Relaxed structures from a DFT study of gaseous GeI4; name: germanium tetraiodide

They can include metastable forms and fragments. An ion may have rearranged or come apart. Learned potentials proposed many of the starting structures.

The neutral form of GeI4 (1 Ge and 4 I atoms, singlet), relaxed in ωB97X-D3(BJ):
5
pbc="F F F"
Ge 0.001 -0.002 0.002
I 0.587 -2.395 0.13
I 0.102 0.742 -2.348
I 1.594 1.318 1.346
I -2.284 0.336 0.87

The cation of GeI4 (1 Ge and 4 I atoms, charge +1, doublet), relaxed in ωB97X-D3(BJ):
5
pbc="F F F"
Ge -0.228 0.111 -0.148
I 0.94 -2.087 0.291
I 0.042 0.897 -2.418
I 1.655 0.809 1.388
I -2.408 0.27 0.886

The anion of GeI4 (1 Ge and 4 I atoms, charge -1, doublet), relaxed in ωB97X-D3(BJ):
5
pbc="F F F"
Ge -0.005 0.002 -0.004
I 0.64 -2.546 0.167
I 0.1 0.769 -2.529
I 1.706 1.415 1.416
I -2.441 0.361 0.949
